Relaxed point defects in CdGeO3 (R-3)

Each is one defect in a periodic cell, named by the atoms that it adds and removes. Nearby atoms may have rearranged, and its site needn't be the most stable one. Unless it was free, the lattice is the bulk crystal's, which may come from another functional.

O in place of one Ge atom (Cd16Ge15O49, charge +3, atomic moments summing to 2.5 μB), loosely relaxed in r2SCAN:
80
Lattice="-5.1112 -8.8529 0 -10.2224 0 0 -5.1112 -2.951 -10.0105" pbc="T T T"
Ge -15.316 -8.88 -9.893
Ge -10.213 -8.882 -9.873
Ge -12.769 -4.43 -9.902
Ge -7.655 -4.446 -9.903
O -14.738 -7.346 -8.952
O -9.631 -7.34 -8.98
O -11.726 -5.693 -8.976
O -9.273 -4.708 -8.999
O -14.287 -10.139 -8.927
O -9.163 -10.117 -8.902
O -11.806 -9.153 -8.906
O -16.911 -9.14 -8.937
O -6.62 -5.699 -8.937
O -14.37 -4.7 -8.919
O -12.197 -2.923 -8.934
O -7.092 -2.937 -8.913
Cd -12.749 -7.386 -8.044
Cd -7.65 -7.401 -8.049
Cd -10.221 -2.976 -8.027
Cd -5.107 -2.961 -7.988
Cd -10.17 -5.956 -7.169
Cd -15.298 -5.993 -7.061
Cd -17.861 -10.26 -7.012
Cd -12.839 -10.317 -7.042
O -10.763 -10.156 -6.257
O -6.237 -4.25 -6.269
O -13.662 -3.315 -6.169
O -15.878 -10.39 -6.062
O -13.743 -8.554 -6.089
O -8.624 -8.55 -6.083
O -16.373 -7.627 -6.097
O -11.273 -7.504 -6.077
O -8.258 -5.978 -6.111
O -13.331 -5.919 -6.103
O -10.985 -4.214 -6.088
O -8.641 -3.132 -6.004
Ge -12.548 -4.494 -5.233
Ge -15.331 -8.85 -5.104
Ge -10.238 -8.723 -5.126
Ge -7.76 -4.509 -5.135
Ge -12.828 -7.37 -4.906
Ge -7.628 -7.397 -4.919
Ge -10.168 -2.904 -4.884
O -5.332 -3.181 -4.359
O -11.765 -8.575 -3.966
O -7.071 -5.839 -3.986
O -11.88 -3.213 -4.026
O -9.588 -9.968 -3.859
O -6.619 -8.628 -3.923
O -14.405 -7.61 -3.948
O -9.252 -7.594 -3.926
O -12.327 -5.776 -3.9
O -9.155 -4.189 -3.882
O -9.619 -1.411 -3.905
O -4.491 -3.998 -3.802
O -6.641 -3.277 -3.844
Cd -10.265 -5.896 -2.968
Cd -2.504 -1.481 -2.956
Cd -5.189 -6.025 -2.872
Cd -7.639 -1.39 -2.948
Cd -15.325 -8.903 -1.961
Cd -10.196 -8.821 -1.903
Cd -12.741 -4.471 -1.895
Cd -7.733 -4.459 -1.896
O -13.339 -8.905 -1.058
O -8.196 -8.932 -1.072
O -11.188 -7.095 -1.087
O -13.823 -6.15 -1.059
O -8.7 -6.194 -1.064
O -10.741 -4.489 -1.082
O -5.707 -4.519 -1.083
O -8.624 -2.664 -1.072
O -3.512 -2.713 -1.13
O -11.262 -1.741 -1.076
O -6.155 -1.718 -1.125
O -6.046 -7.157 -1.025
Ge -5.115 -2.976 -0.172
Ge -12.771 -7.393 -0.089
Ge -7.651 -7.424 -0.083
Ge -10.209 -2.961 -0.106
